Relaxed crystal structures

ErYSe2 (P4/mmm), relaxed in r2SCAN:
{"group": "P4/mmm", "cell": {"a": 4.041, "c": 5.717}, "sites": [["Er", "1a", 0, 0, 0], ["Y", "1d", 0.5, 0.5, 0.5], ["Se", "1b", 0, 0, 0.5], ["Se", "1c", 0.5, 0.5, 0]]}

CaErSe2 (P4/mmm), relaxed in r2SCAN:
{"group": "P4/mmm", "cell": {"a": 4.08, "c": 5.77}, "sites": [["Er", "1a", 0, 0, 0], ["Ca", "1d", 0.5, 0.5, 0.5], ["Se", "1b", 0, 0, 0.5], ["Se", "1c", 0.5, 0.5, 0]]}

ZrNbSe2 (P-6m2), relaxed in r2SCAN:
{"group": "P-6m2", "cell": {"a": 3.508, "c": 7.113}, "sites": [["Zr", "1a", 0, 0, 0], ["Nb", "1b", 0, 0, 0.5], ["Se", "2h", "1/3", "2/3", 0.2574]]}

HfZrSe2 (P-6m2), relaxed in r2SCAN:
{"group": "P-6m2", "cell": {"a": 3.546, "c": 7.242}, "sites": [["Zr", "1a", 0, 0, 0], ["Hf", "1b", 0, 0, 0.5], ["Se", "2h", "1/3", "2/3", 0.2532]]}

ScNbSe2 (P-6m2), relaxed in r2SCAN:
{"group": "P-6m2", "cell": {"a": 3.491, "c": 7.142}, "sites": [["Sc", "1a", 0, 0, 0], ["Nb", "1b", 0, 0, 0.5], ["Se", "2h", "1/3", "2/3", 0.2585]]}

ScNbSe2 (P63/mmc), relaxed in r2SCAN:
{"group": "P6_3/mmc", "cell": {"a": 3.482, "c": 14.288}, "sites": [["Sc", "2a", 0, 0, 0], ["Nb", "2b", 0, 0, 0.25], ["Se", "4f", "1/3", "2/3", 0.1279]]}

CaLaSe2 (P4/mmm), relaxed in r2SCAN:
{"group": "P4/mmm", "cell": {"a": 4.263, "c": 6.047}, "sites": [["Ca", "1a", 0, 0, 0], ["La", "1d", 0.5, 0.5, 0.5], ["Se", "1b", 0, 0, 0.5], ["Se", "1c", 0.5, 0.5, 0]]}

BaLaSe2 (R-3m), relaxed in PBEsol:
{"group": "R-3m", "cell": {"a": 4.38, "c": 22.021}, "sites": [["Ba", "3a", 0, 0, 0], ["La", "3b", 0, 0, 0.5], ["Se", "6c", 0, 0, 0.2427]]}

CaPrSe2 (P4/mmm), relaxed in r2SCAN:
{"group": "P4/mmm", "cell": {"a": 4.228, "c": 5.994}, "sites": [["Ca", "1a", 0, 0, 0], ["Pr", "1d", 0.5, 0.5, 0.5], ["Se", "1b", 0, 0, 0.5], ["Se", "1c", 0.5, 0.5, 0]]}

LaThSe2 (P4/mmm), relaxed in PBEsol:
{"group": "P4/mmm", "cell": {"a": 4.197, "c": 5.932}, "sites": [["Th", "1a", 0, 0, 0], ["La", "1d", 0.5, 0.5, 0.5], ["Se", "1b", 0, 0, 0.5], ["Se", "1c", 0.5, 0.5, 0]]}

ScZrSe2 (P-6m2), relaxed in PBEsol:
{"group": "P-6m2", "cell": {"a": 3.571, "c": 7.112}, "sites": [["Zr", "1a", 0, 0, 0], ["Sc", "1b", 0, 0, 0.5], ["Se", "2h", "1/3", "2/3", 0.2495]]}

CaLaSe2 (R-3m), relaxed in r2SCAN:
{"group": "R-3m", "cell": {"a": 4.227, "c": 21.123}, "sites": [["Ca", "3a", 0, 0, 0], ["La", "3b", 0, 0, 0.5], ["Se", "6c", 0, 0, 0.2541]]}

SrLaSe2 (P4/mmm), relaxed in r2SCAN:
{"group": "P4/mmm", "cell": {"a": 4.356, "c": 6.179}, "sites": [["Sr", "1a", 0, 0, 0], ["La", "1d", 0.5, 0.5, 0.5], ["Se", "1b", 0, 0, 0.5], ["Se", "1c", 0.5, 0.5, 0]]}
